Relaxed structures from a DFT study of interstitial Se inside the layer in free-standing monolayer 2H-MoSe2

They can include metastable forms and reference structures, such as a clean host or a free molecule. Learned potentials proposed many of the starting structures, and made any amorphous part.

A slab (Mo36Se73, charge +2), relaxed in r2SCAN+rVV10:
109
Lattice="19.822 0 0 -9.911 17.1663 0 0 0 19" pbc="T T F"
Se -7.888 16 7.468
Se 6.618 1.916 7.828
Se 9.913 1.918 7.84
Se 13.227 1.908 7.845
Se -0.006 2.135 7.819
Se 4.965 4.765 7.848
Se 8.265 4.772 7.838
Se 11.566 4.768 7.841
Se 14.873 4.758 7.845
Se 1.659 4.873 7.819
Se -1.668 4.988 7.751
Se 6.618 7.625 7.834
Se 9.912 7.624 7.838
Se 13.207 7.624 7.84
Se -3.326 7.683 7.835
Se 0.01 7.706 7.833
Se 3.319 7.65 7.836
Se -4.947 10.484 7.833
Se -1.652 10.505 7.832
Se 1.642 10.497 7.828
Se 4.946 10.468 7.836
Se 8.268 10.486 7.848
Se 11.562 10.479 7.829
Se -6.536 13.288 7.847
Se -3.266 13.331 7.82
Se -0.013 13.345 7.832
Se 3.242 13.306 7.833
Se 6.52 13.295 7.82
Se 4.756 16.118 7.751
Se 8.056 16.105 7.819
Se -4.865 16.185 7.847
Se -1.642 16.21 7.833
Se 1.594 16.207 7.835
Se 16.629 1.844 7.92
Se 3.272 1.91 7.879
Se 9.894 13.381 7.879
Mo 6.65 0.019 9.499
Mo 9.891 0.006 9.499
Mo 18.51 0.757 9.5
Mo 4.973 2.845 9.499
Mo 8.26 2.868 9.499
Mo 11.57 2.859 9.499
Mo 14.883 2.852 9.5
Mo 1.681 3.02 9.499
Mo -1.61 3.272 9.5
Mo 6.617 5.725 9.499
Mo 9.915 5.721 9.499
Mo 13.221 5.718 9.499
Mo -3.316 5.787 9.499
Mo -0.005 5.819 9.499
Mo 3.311 5.753 9.499
Mo -1.659 8.619 9.499
Mo 1.665 8.615 9.499
Mo 4.969 8.576 9.499
Mo 8.262 8.575 9.499
Mo 11.558 8.581 9.499
Mo 14.852 8.598 9.499
Mo -3.296 11.447 9.499
Mo -0.004 11.447 9.499
Mo 3.283 11.418 9.499
Mo 6.585 11.424 9.499
Mo 9.935 11.44 9.5
Mo 13.221 11.398 9.499
Mo 8.135 14.202 9.5
Mo -8.134 14.322 9.5
Mo -4.886 14.266 9.499
Mo -1.65 14.299 9.499
Mo 1.617 14.294 9.499
Mo 4.869 14.263 9.5
Se -9.038 16.661 9.501
Mo 6.271 16.926 9.5
Mo -6.56 17.052 9.5
Mo 3.241 17.146 9.499
Se 16.629 1.844 11.08
Se 3.272 1.91 11.12
Se 9.894 13.38 11.12
Se 6.618 1.916 11.17
Se 9.912 1.918 11.158
Se 13.227 1.908 11.154
Se -0.006 2.136 11.181
Se 4.965 4.765 11.15
Se 8.265 4.772 11.16
Se 11.566 4.768 11.157
Se 14.873 4.758 11.154
Se 1.659 4.873 11.179
Se -1.668 4.988 11.248
Se 6.618 7.624 11.164
Se 9.912 7.624 11.16
Se 13.207 7.624 11.159
Se -3.326 7.683 11.163
Se 0.01 7.706 11.165
Se 3.319 7.65 11.162
Se -4.947 10.484 11.166
Se -1.652 10.505 11.166
Se 1.642 10.497 11.17
Se 4.946 10.468 11.162
Se 8.267 10.486 11.15
Se 11.562 10.479 11.17
Se -6.536 13.287 11.152
Se -3.266 13.331 11.178
Se -0.013 13.345 11.166
Se 3.242 13.305 11.165
Se 6.52 13.294 11.18
Se 4.756 16.118 11.249
Se 8.056 16.105 11.181
Se -4.864 16.185 11.152
Se -1.642 16.21 11.165
Se 1.594 16.207 11.163
Se -7.888 16 11.532

A slab (Mo36Se73, charge +2, net moment 2 μB), relaxed in r2SCAN+rVV10:
109
Lattice="19.822 0 0 -9.911 17.1663 0 0 0 19" pbc="T T F"
Se -8.032 16.038 7.739
Se 4.763 16.107 7.749
Se 6.647 1.917 7.839
Se 9.929 1.918 7.836
Se 13.227 1.906 7.844
Se -0.092 2.23 7.757
Se 4.978 4.783 7.84
Se 8.275 4.775 7.838
Se 11.57 4.771 7.842
Se 14.869 4.771 7.846
Se 1.664 4.861 7.822
Se -1.681 5.03 7.758
Se 3.319 7.648 7.839
Se 6.62 7.626 7.835
Se 9.915 7.626 7.838
Se 13.208 7.632 7.837
Se -3.334 7.709 7.835
Se 0.012 7.717 7.831
Se -4.959 10.501 7.834
Se -1.653 10.514 7.831
Se 1.644 10.498 7.83
Se 4.947 10.466 7.836
Se 8.257 10.472 7.838
Se 11.561 10.48 7.84
Se -6.535 13.311 7.811
Se -3.268 13.339 7.835
Se -0.006 13.345 7.83
Se 3.249 13.3 7.832
Se 6.536 13.293 7.825
Se 8.103 16.114 7.839
Se -4.815 16.175 7.792
Se -1.617 16.211 7.832
Se 1.608 16.202 7.836
Se 16.593 1.841 7.917
Se 3.364 1.92 7.855
Se 9.902 13.341 7.86
Mo 9.909 0.01 9.5
Se 1.084 0.398 9.5
Mo 18.458 0.784 9.5
Mo 5.012 2.883 9.5
Mo 8.287 2.87 9.5
Mo 11.577 2.861 9.5
Mo 14.87 2.86 9.5
Mo 1.661 3.006 9.5
Mo -1.656 3.298 9.5
Mo 3.319 5.748 9.5
Mo 6.624 5.73 9.5
Mo 9.92 5.724 9.5
Mo 13.22 5.728 9.5
Mo -3.328 5.818 9.5
Mo -0.004 5.837 9.5
Mo -1.658 8.632 9.5
Mo 1.665 8.617 9.5
Mo 4.969 8.575 9.5
Mo 8.263 8.575 9.5
Mo 11.564 8.578 9.5
Mo 14.842 8.616 9.5
Mo -6.599 11.442 9.5
Mo -3.299 11.446 9.5
Mo 3.286 11.416 9.5
Mo 6.59 11.414 9.5
Mo 9.907 11.421 9.5
Mo -0.003 11.451 9.5
Mo -8.166 14.186 9.5
Mo 8.164 14.198 9.5
Mo -4.902 14.296 9.5
Mo -1.634 14.305 9.5
Mo 1.626 14.289 9.5
Mo 4.873 14.254 9.5
Mo 6.274 16.906 9.5
Mo -6.371 17.061 9.5
Mo 3.252 17.142 9.5
Mo -3.247 17.161 9.5
Se 16.593 1.841 11.083
Se 3.364 1.919 11.145
Se 9.902 13.341 11.14
Se 6.647 1.917 11.161
Se 9.929 1.918 11.164
Se 13.227 1.907 11.156
Se -0.092 2.23 11.243
Se 4.978 4.783 11.16
Se 8.275 4.775 11.162
Se 11.57 4.772 11.158
Se 14.869 4.771 11.154
Se 1.664 4.861 11.178
Se -1.681 5.03 11.242
Se 3.319 7.648 11.161
Se 6.62 7.626 11.165
Se 9.915 7.626 11.161
Se 13.208 7.632 11.163
Se -3.334 7.709 11.165
Se 0.012 7.717 11.168
Se -4.959 10.501 11.166
Se -1.653 10.514 11.169
Se 1.644 10.498 11.17
Se 4.947 10.467 11.163
Se 8.257 10.472 11.161
Se 11.561 10.48 11.159
Se -6.535 13.311 11.189
Se -3.268 13.339 11.165
Se -0.006 13.345 11.169
Se 3.249 13.3 11.168
Se 6.536 13.293 11.174
Se 8.104 16.115 11.16
Se -4.815 16.175 11.208
Se -1.617 16.211 11.168
Se 1.608 16.202 11.164
Se -8.034 16.039 11.261
Se 4.763 16.107 11.251

A slab (Mo36Se73), relaxed in r2SCAN+rVV10:
109
Lattice="19.822 0 0 -9.911 17.1663 0 0 0 19" pbc="T T F"
Se -7.859 15.981 7.448
Se 6.611 1.912 7.838
Se 9.915 1.913 7.841
Se 13.234 1.899 7.845
Se -0.004 2.147 7.826
Se 4.952 4.764 7.849
Se 8.262 4.769 7.839
Se 11.57 4.764 7.843
Se 14.883 4.755 7.846
Se 1.66 4.875 7.82
Se -1.665 5.002 7.757
Se 6.614 7.625 7.839
Se 9.912 7.625 7.84
Se 13.211 7.623 7.841
Se -3.321 7.69 7.833
Se 0.011 7.714 7.83
Se 3.313 7.655 7.834
Se -4.941 10.481 7.828
Se -1.651 10.506 7.83
Se 1.637 10.498 7.826
Se 4.937 10.468 7.834
Se 8.261 10.495 7.849
Se 11.56 10.484 7.838
Se -6.524 13.281 7.846
Se -3.26 13.326 7.821
Se -0.014 13.341 7.83
Se 3.236 13.298 7.83
Se 6.518 13.29 7.82
Se 4.746 16.106 7.757
Se 8.049 16.095 7.826
Se -4.854 16.175 7.846
Se -1.637 16.204 7.827
Se 1.59 16.197 7.833
Se 16.635 1.839 7.921
Se 3.274 1.879 7.878
Se 9.921 13.39 7.879
Mo 6.662 0 9.498
Mo 18.515 0.754 9.497
Mo 4.959 2.846 9.498
Mo 14.896 2.843 9.497
Mo 8.264 2.864 9.497
Mo 11.575 2.853 9.497
Mo 1.677 3.019 9.497
Mo -1.609 3.268 9.497
Mo 6.612 5.72 9.497
Mo 9.915 5.719 9.497
Mo 13.227 5.714 9.497
Mo -3.312 5.803 9.497
Mo -0.006 5.839 9.497
Mo 3.306 5.767 9.497
Mo -4.964 8.601 9.497
Mo -1.654 8.626 9.497
Mo 1.662 8.621 9.497
Mo 4.96 8.58 9.497
Mo 8.262 8.579 9.498
Mo 11.562 8.576 9.498
Mo -6.581 11.396 9.498
Mo -3.292 11.441 9.498
Mo -0.006 11.447 9.497
Mo 3.275 11.415 9.497
Mo 6.568 11.418 9.498
Mo 9.925 11.447 9.498
Mo 8.134 14.203 9.498
Mo -8.115 14.315 9.499
Mo -4.874 14.258 9.498
Mo -1.644 14.296 9.498
Mo 1.613 14.285 9.497
Mo 4.85 14.251 9.497
Se -9.035 16.659 9.499
Mo 6.276 16.924 9.497
Mo -6.544 17.036 9.499
Mo 3.229 17.132 9.497
Mo -0.02 17.164 9.497
Se 16.635 1.839 11.073
Se 3.274 1.88 11.118
Se 13.235 1.899 11.148
Se 4.952 4.764 11.146
Se 14.883 4.754 11.148
Se 8.26 10.494 11.146
Se 9.92 13.39 11.118
Se 6.611 1.912 11.157
Se 9.915 1.913 11.154
Se -0.004 2.147 11.168
Se 8.263 4.769 11.155
Se 11.57 4.763 11.151
Se 1.66 4.876 11.174
Se -1.665 5.001 11.236
Se 6.614 7.625 11.155
Se 9.911 7.625 11.155
Se 13.211 7.622 11.154
Se -3.321 7.689 11.162
Se 0.011 7.714 11.164
Se 3.313 7.655 11.161
Se -4.941 10.481 11.168
Se -1.65 10.506 11.165
Se 1.637 10.498 11.168
Se 4.937 10.468 11.161
Se 11.56 10.483 11.158
Se -6.523 13.281 11.151
Se -3.259 13.325 11.175
Se -0.013 13.341 11.165
Se 3.236 13.299 11.165
Se 6.518 13.29 11.175
Se 4.746 16.107 11.237
Se 8.049 16.095 11.168
Se -4.853 16.175 11.151
Se -1.637 16.204 11.168
Se 1.591 16.197 11.162
Se -7.856 15.98 11.552

A slab (Mo36Se73, net moment 2 μB), relaxed in r2SCAN+rVV10:
109
Lattice="19.822 0 0 -9.911 17.1663 0 0 0 19" pbc="T T F"
Se -7.841 15.972 7.452
Se 6.609 1.916 7.838
Se 9.915 1.916 7.844
Se 13.236 1.902 7.85
Se 0.012 2.135 7.836
Se 8.26 4.771 7.844
Se 11.569 4.765 7.846
Se 1.659 4.906 7.797
Se -1.659 4.991 7.761
Se 6.612 7.627 7.841
Se 9.909 7.628 7.844
Se 13.209 7.622 7.844
Se -3.321 7.682 7.837
Se 0.007 7.718 7.833
Se 3.313 7.662 7.837
Se -4.94 10.476 7.834
Se -1.649 10.505 7.832
Se 1.636 10.5 7.829
Se 4.932 10.467 7.837
Se 11.556 10.486 7.838
Se -6.509 13.274 7.844
Se -3.25 13.321 7.821
Se -0.011 13.343 7.832
Se 3.231 13.302 7.833
Se 6.492 13.277 7.797
Se 4.759 16.109 7.761
Se 8.067 16.089 7.835
Se -4.839 16.168 7.844
Se -1.632 16.207 7.834
Se 1.598 16.202 7.837
Se 16.641 1.837 7.927
Se 3.264 1.875 7.901
Se 4.949 4.769 7.852
Se 14.883 4.753 7.85
Se 8.256 10.497 7.852
Se 9.919 13.404 7.901
Mo 6.663 0.007 9.501
Mo 9.898 0.003 9.501
Mo 18.534 0.744 9.501
Mo 14.896 2.844 9.501
Mo 4.964 2.853 9.501
Mo 8.262 2.865 9.501
Mo 11.575 2.856 9.501
Mo 1.683 3.094 9.501
Mo -1.598 3.262 9.501
Mo 6.608 5.725 9.501
Mo 9.915 5.72 9.501
Mo 13.225 5.714 9.501
Mo -3.31 5.793 9.501
Mo -0.004 5.843 9.501
Mo 3.302 5.775 9.501
Mo -1.657 8.625 9.501
Mo 1.659 8.624 9.501
Mo 4.957 8.583 9.501
Mo 8.258 8.582 9.501
Mo 11.561 8.579 9.501
Mo 14.858 8.594 9.501
Mo -3.288 11.439 9.501
Mo -0.006 11.448 9.501
Mo 3.272 11.418 9.501
Mo 6.561 11.42 9.501
Mo 9.922 11.442 9.501
Mo 13.237 11.393 9.501
Mo 4.849 14.248 9.501
Mo 8.072 14.163 9.501
Mo -8.082 14.32 9.5
Mo -4.86 14.251 9.5
Mo -1.639 14.295 9.501
Mo 1.613 14.289 9.501
Se -9.018 16.65 9.502
Mo 6.287 16.92 9.501
Mo -6.532 17.007 9.5
Mo 3.24 17.137 9.501
Se 16.641 1.837 11.075
Se 3.264 1.875 11.101
Se 4.95 4.769 11.149
Se 8.256 10.497 11.149
Se 9.92 13.404 11.101
Se 6.609 1.916 11.163
Se 9.915 1.916 11.158
Se 13.236 1.902 11.152
Se 0.012 2.135 11.167
Se 8.26 4.771 11.157
Se 11.569 4.766 11.156
Se 14.883 4.753 11.152
Se 1.659 4.906 11.204
Se -1.659 4.991 11.241
Se 6.612 7.628 11.16
Se 9.909 7.628 11.157
Se 13.209 7.622 11.157
Se -3.321 7.682 11.164
Se 0.007 7.718 11.168
Se 3.313 7.662 11.165
Se -4.94 10.476 11.167
Se -1.65 10.505 11.169
Se 1.636 10.5 11.172
Se 4.932 10.467 11.164
Se 11.556 10.486 11.163
Se -6.509 13.274 11.157
Se -3.25 13.321 11.18
Se -0.011 13.343 11.169
Se 3.231 13.301 11.168
Se 6.492 13.277 11.204
Se 4.759 16.108 11.241
Se 8.067 16.089 11.167
Se -4.839 16.168 11.157
Se -1.632 16.207 11.167
Se 1.598 16.202 11.164
Se -7.843 15.973 11.548

A slab (Mo36Se73, net moment 2 μB), relaxed in r2SCAN+rVV10:
109
Lattice="19.822 0 0 -9.911 17.1663 0 0 0 19" pbc="T T F"
Se 16.401 2.321 7.383
Se 8.558 15.904 7.383
Se 0.175 2.008 7.566
Se -1.623 4.991 7.605
Se -8.052 16.125 7.605
Se 3.395 1.912 7.705
Se 1.702 4.844 7.705
Se -3.317 7.698 7.749
Se -6.554 13.305 7.749
Se 6.653 1.909 7.785
Se 9.917 1.892 7.841
Se 11.552 4.748 7.818
Se 4.991 4.788 7.773
Se 8.273 4.769 7.808
Se 14.829 4.817 7.758
Se 6.615 7.64 7.808
Se 9.906 7.626 7.807
Se 13.201 7.641 7.783
Se 0.025 7.713 7.75
Se 3.329 7.667 7.786
Se -4.947 10.495 7.779
Se -1.643 10.52 7.789
Se 1.654 10.517 7.816
Se 4.946 10.502 7.841
Se 8.236 10.49 7.817
Se 11.566 10.472 7.783
Se -3.273 13.343 7.789
Se 9.934 13.295 7.758
Se 0.009 13.356 7.847
Se -4.871 16.192 7.75
Se -1.627 16.2 7.816
Se 13.169 1.818 7.885
Se 3.284 13.353 7.913
Se 6.508 13.355 7.885
Se 1.644 16.193 7.913
Se 4.934 16.199 8.055
Se 17.793 0.735 8.704
Mo -1.666 3.118 9.21
Mo -9.695 17.024 9.21
Mo 1.72 2.899 9.31
Mo 6.624 0 9.446
Mo 4.981 2.864 9.413
Mo 14.843 2.891 9.41
Mo 3.32 5.742 9.413
Mo 13.207 5.747 9.445
Mo -3.282 5.777 9.373
Mo 0.015 5.776 9.359
Mo -4.962 8.596 9.435
Mo -1.652 8.606 9.424
Mo 1.661 8.597 9.447
Mo -6.599 11.432 9.435
Mo 9.929 11.424 9.445
Mo -8.2 14.295 9.373
Mo -4.936 14.292 9.424
Mo 8.274 14.27 9.41
Mo -6.553 17.151 9.359
Mo 8.263 2.867 9.473
Mo 11.55 2.858 9.503
Mo 6.619 5.728 9.455
Mo 9.912 5.725 9.469
Mo 4.964 8.582 9.474
Mo 8.263 8.582 9.469
Mo 11.565 8.584 9.453
Mo -3.304 11.443 9.45
Mo -0.012 11.437 9.483
Mo 3.278 11.411 9.516
Mo 6.599 11.433 9.503
Mo -1.663 14.297 9.483
Mo -0.041 17.16 9.516
Mo 1.608 14.279 9.561
Mo 4.874 14.255 9.648
Mo 3.221 17.12 9.648
Mo 6.167 16.91 10.04
Se -0.016 1.898 10.83
Se 3.289 1.907 11.017
Se -1.624 4.821 11.02
Se 1.645 4.755 11.017
Se -8.199 16.209 11.021
Se 6.592 1.912 11.105
Se 16.551 2.052 11.055
Se 4.949 4.764 11.083
Se 8.257 4.777 11.126
Se 11.571 4.792 11.128
Se 14.892 4.798 11.055
Se -3.3 7.636 11.074
Se -0.001 7.626 11.07
Se 3.301 7.613 11.105
Se 6.615 7.622 11.126
Se 9.919 7.633 11.122
Se 13.221 7.638 11.108
Se -4.959 10.488 11.103
Se -1.673 10.474 11.117
Se 1.619 10.45 11.148
Se 8.284 10.485 11.128
Se 11.574 10.491 11.108
Se -6.599 13.35 11.074
Se -3.328 13.341 11.117
Se 9.95 13.358 11.054
Se -4.958 16.213 11.07
Se -1.703 16.203 11.148
Se 8.402 16.167 11.056
Se 9.888 1.922 11.158
Se 13.227 1.967 11.164
Se 4.957 10.462 11.158
Se 3.211 13.242 11.233
Se -0.061 13.315 11.174
Se 6.666 13.331 11.164
Se 1.512 16.186 11.233
Se 4.576 15.993 11.617

A slab (Mo36Se73, charge +1, net moment 1 μB), relaxed in r2SCAN+rVV10:
109
Lattice="19.822 0 0 -9.911 17.1663 0 0 0 19" pbc="T T F"
Se -7.871 15.988 7.454
Se 6.614 1.914 7.835
Se 9.913 1.915 7.843
Se 13.23 1.904 7.848
Se -0.007 2.14 7.823
Se 8.263 4.77 7.841
Se 11.567 4.766 7.845
Se 14.877 4.757 7.848
Se 1.658 4.875 7.821
Se -1.666 4.995 7.757
Se 6.616 7.624 7.839
Se 9.911 7.625 7.841
Se 13.208 7.623 7.843
Se -3.324 7.685 7.837
Se 0.011 7.711 7.833
Se 3.316 7.652 7.838
Se -4.944 10.481 7.832
Se -1.651 10.505 7.833
Se 1.64 10.497 7.83
Se 4.942 10.468 7.838
Se 11.56 10.481 7.835
Se -6.527 13.283 7.848
Se -3.261 13.327 7.822
Se -0.012 13.343 7.833
Se 3.238 13.301 7.833
Se 6.518 13.292 7.821
Se 4.752 16.112 7.757
Se 8.054 16.102 7.823
Se -4.857 16.177 7.847
Se -1.638 16.207 7.832
Se 1.593 16.202 7.837
Se 16.63 1.843 7.923
Se 3.272 1.891 7.881
Se 4.957 4.764 7.85
Se 8.264 10.491 7.85
Se 9.909 13.387 7.881
Mo 6.656 0.009 9.5
Mo 9.891 0.002 9.501
Mo 18.514 0.755 9.5
Mo 4.966 2.845 9.5
Mo 14.888 2.848 9.5
Mo 8.262 2.866 9.5
Mo 11.572 2.857 9.501
Mo 1.678 3.022 9.5
Mo -1.607 3.268 9.5
Mo 6.613 5.722 9.5
Mo 9.914 5.72 9.501
Mo 13.223 5.716 9.501
Mo -3.315 5.793 9.5
Mo -0.007 5.832 9.5
Mo 3.309 5.759 9.5
Mo -1.656 8.622 9.501
Mo 1.663 8.618 9.501
Mo 4.964 8.578 9.501
Mo 8.262 8.577 9.5
Mo 11.559 8.578 9.5
Mo 14.854 8.599 9.501
Mo -3.293 11.443 9.5
Mo -0.005 11.447 9.501
Mo 3.279 11.417 9.501
Mo 6.578 11.421 9.5
Mo 9.93 11.443 9.5
Mo 13.231 11.397 9.5
Mo 8.133 14.201 9.5
Mo -8.12 14.323 9.5
Mo -4.877 14.26 9.5
Mo -1.646 14.297 9.5
Mo 1.616 14.289 9.501
Mo 4.857 14.256 9.501
Se -9.033 16.659 9.498
Mo 6.277 16.924 9.5
Mo -6.553 17.036 9.5
Mo 3.236 17.14 9.501
Se 16.63 1.843 11.078
Se 3.272 1.891 11.119
Se 9.909 13.387 11.12
Se 6.614 1.914 11.165
Se 9.913 1.915 11.158
Se 13.23 1.904 11.153
Se -0.007 2.14 11.177
Se 4.957 4.763 11.15
Se 8.263 4.77 11.16
Se 11.567 4.766 11.156
Se 14.877 4.757 11.153
Se 1.658 4.875 11.18
Se -1.666 4.994 11.243
Se 6.616 7.624 11.162
Se 9.911 7.625 11.16
Se 13.208 7.623 11.158
Se -3.324 7.685 11.164
Se 0.01 7.711 11.168
Se 3.316 7.652 11.163
Se -4.944 10.482 11.169
Se -1.651 10.505 11.168
Se 1.64 10.497 11.171
Se 4.942 10.468 11.164
Se 8.264 10.491 11.15
Se 11.56 10.481 11.165
Se -6.528 13.284 11.152
Se -3.261 13.327 11.179
Se -0.013 13.343 11.168
Se 3.238 13.301 11.168
Se 6.519 13.292 11.18
Se 4.753 16.112 11.244
Se 8.054 16.102 11.177
Se -4.857 16.177 11.153
Se -1.639 16.207 11.168
Se 1.593 16.202 11.164
Se -7.871 15.988 11.546

A slab (Mo36Se73, charge +2), relaxed in HSE06:
109
Lattice="19.6876 0 0 -9.8438 17.05 0 0 0 19" pbc="T T F"
Se -7.828 15.885 7.487
Se 6.58 1.899 7.836
Se 9.849 1.901 7.849
Se -0.002 2.129 7.833
Se 8.213 4.737 7.847
Se 11.491 4.731 7.849
Se 1.651 4.843 7.826
Se -1.652 4.959 7.761
Se -3.3 7.631 7.843
Se 3.299 7.598 7.845
Se 6.576 7.569 7.843
Se 9.848 7.568 7.847
Se 13.122 7.569 7.849
Se 0.013 7.656 7.841
Se -4.91 10.41 7.841
Se -1.638 10.432 7.841
Se 1.633 10.423 7.837
Se 4.914 10.393 7.845
Se 11.489 10.401 7.836
Se -3.24 13.237 7.828
Se 3.22 13.21 7.841
Se 6.475 13.198 7.826
Se -0.01 13.252 7.841
Se 4.723 16.001 7.761
Se 7.999 15.986 7.833
Se -1.627 16.097 7.841
Se 1.585 16.092 7.843
Se 16.527 1.825 7.929
Se 3.256 1.899 7.886
Se 13.141 1.891 7.854
Se 4.935 4.73 7.858
Se 14.776 4.723 7.854
Se 8.214 10.41 7.858
Se -6.487 13.194 7.855
Se 9.827 13.28 7.886
Se -4.827 16.07 7.855
Mo 6.609 0.015 9.501
Mo 9.826 0.001 9.501
Mo 18.388 0.75 9.5
Mo 4.946 2.82 9.501
Mo 8.208 2.845 9.501
Mo 11.496 2.836 9.501
Mo 14.787 2.829 9.501
Mo 1.68 3.005 9.5
Mo -1.595 3.251 9.501
Mo -3.291 5.749 9.501
Mo 3.29 5.714 9.501
Mo 6.576 5.684 9.501
Mo 9.852 5.678 9.501
Mo 13.135 5.675 9.501
Mo 0 5.783 9.501
Mo 4.938 8.515 9.501
Mo 8.209 8.512 9.501
Mo 11.484 8.518 9.501
Mo 14.756 8.539 9.501
Mo -1.644 8.56 9.501
Mo 1.656 8.556 9.501
Mo 3.262 11.337 9.501
Mo 6.54 11.343 9.501
Mo 13.135 11.318 9.501
Mo -3.271 11.367 9.501
Mo -0.002 11.367 9.501
Mo 9.874 11.355 9.501
Mo 8.081 14.092 9.5
Mo -8.079 14.217 9.5
Mo -4.847 14.164 9.501
Mo -1.636 14.198 9.501
Mo 1.609 14.193 9.501
Mo 4.835 14.158 9.501
Se -8.968 16.544 9.499
Mo 6.231 16.805 9.501
Mo -6.508 16.937 9.5
Mo 3.22 17.025 9.501
Se 16.527 1.824 11.073
Se 3.256 1.899 11.115
Se 13.141 1.891 11.147
Se 4.935 4.73 11.144
Se 14.776 4.723 11.147
Se 8.214 10.41 11.144
Se -6.488 13.194 11.146
Se 9.827 13.28 11.115
Se -4.827 16.07 11.146
Se 6.579 1.899 11.165
Se 9.849 1.901 11.153
Se -0.002 2.129 11.168
Se 8.213 4.737 11.155
Se 11.492 4.731 11.153
Se 1.651 4.843 11.176
Se -1.652 4.959 11.24
Se -3.3 7.631 11.159
Se 3.299 7.597 11.157
Se 6.576 7.569 11.159
Se 9.848 7.568 11.155
Se 13.122 7.569 11.153
Se 0.013 7.655 11.161
Se -4.911 10.41 11.16
Se -1.638 10.432 11.161
Se 1.633 10.423 11.165
Se 4.914 10.393 11.157
Se 11.489 10.402 11.165
Se -3.24 13.237 11.174
Se 3.221 13.21 11.161
Se 6.475 13.198 11.176
Se -0.01 13.252 11.161
Se 4.723 16.001 11.24
Se 8 15.986 11.168
Se -1.627 16.097 11.16
Se 1.585 16.092 11.159
Se -7.828 15.886 11.513

A slab (Mo36Se73, charge +1, net moment 1 μB), relaxed in HSE06:
109
Lattice="19.6876 0 0 -9.8438 17.05 0 0 0 19" pbc="T T F"
Se -7.816 15.857 7.475
Se 6.566 1.897 7.842
Se 9.846 1.899 7.848
Se -0.006 2.134 7.84
Se 8.205 4.732 7.848
Se 11.49 4.729 7.849
Se 1.649 4.864 7.812
Se -1.649 4.972 7.767
Se -3.298 7.637 7.842
Se 3.299 7.609 7.844
Se 6.572 7.568 7.845
Se 9.845 7.564 7.846
Se 13.123 7.567 7.85
Se 0.014 7.67 7.837
Se -4.907 10.409 7.838
Se -1.634 10.438 7.839
Se 1.635 10.432 7.835
Se 4.914 10.399 7.842
Se 11.489 10.398 7.838
Se -3.233 13.232 7.826
Se 3.223 13.213 7.838
Se 6.48 13.201 7.83
Se -0.006 13.255 7.838
Se 4.726 16.001 7.763
Se 8.004 15.982 7.833
Se -4.811 16.052 7.847
Se -1.623 16.095 7.839
Se 1.588 16.093 7.842
Se 16.529 1.827 7.93
Se 3.246 1.859 7.901
Se 13.143 1.89 7.854
Se 4.919 4.73 7.857
Se 14.78 4.723 7.854
Se 8.214 10.409 7.858
Se -6.484 13.189 7.86
Se 9.831 13.276 7.88
Mo 6.611 0.001 9.499
Mo 9.829 0 9.499
Mo 18.396 0.749 9.499
Mo 4.932 2.826 9.499
Mo 8.206 2.84 9.499
Mo 11.494 2.834 9.499
Mo 14.79 2.827 9.499
Mo 1.667 3.046 9.499
Mo -1.595 3.252 9.499
Mo 3.287 5.73 9.499
Mo 6.566 5.68 9.499
Mo 9.848 5.675 9.499
Mo 13.135 5.672 9.499
Mo -3.292 5.76 9.499
Mo -0.003 5.81 9.499
Mo -4.93 8.541 9.499
Mo 4.937 8.525 9.499
Mo 8.209 8.51 9.499
Mo 11.482 8.513 9.499
Mo -1.641 8.57 9.499
Mo 1.656 8.568 9.499
Mo 3.264 11.343 9.499
Mo 6.54 11.344 9.499
Mo 13.142 11.311 9.499
Mo -3.267 11.364 9.499
Mo 0.001 11.374 9.499
Mo 9.873 11.355 9.499
Mo 8.095 14.093 9.499
Mo -8.084 14.214 9.5
Mo -4.835 14.156 9.499
Mo -1.629 14.197 9.499
Mo 1.612 14.194 9.499
Mo 4.832 14.159 9.499
Se -8.955 16.55 9.501
Mo 6.242 16.805 9.499
Mo -6.487 16.889 9.5
Mo 3.22 17.024 9.499
Se 16.529 1.827 11.068
Se 3.246 1.859 11.098
Se 13.143 1.89 11.144
Se 4.919 4.73 11.142
Se 11.49 4.729 11.149
Se 14.78 4.723 11.144
Se 13.123 7.567 11.149
Se 8.213 10.409 11.14
Se -6.484 13.189 11.139
Se 9.831 13.275 11.119
Se 6.566 1.897 11.156
Se 9.846 1.899 11.15
Se -0.006 2.134 11.159
Se 8.206 4.732 11.151
Se 1.649 4.864 11.187
Se -1.649 4.972 11.231
Se -3.298 7.637 11.156
Se 3.299 7.609 11.155
Se 6.572 7.568 11.154
Se 9.845 7.564 11.152
Se 0.014 7.67 11.161
Se -4.907 10.409 11.16
Se -1.634 10.438 11.16
Se 1.635 10.432 11.163
Se 4.914 10.399 11.156
Se 11.489 10.398 11.161
Se -3.232 13.232 11.172
Se 3.223 13.213 11.16
Se 6.48 13.201 11.169
Se -0.006 13.255 11.16
Se 4.726 16.001 11.235
Se 8.004 15.982 11.166
Se -4.811 16.052 11.152
Se -1.623 16.095 11.159
Se 1.588 16.093 11.156
Se -7.815 15.857 11.525
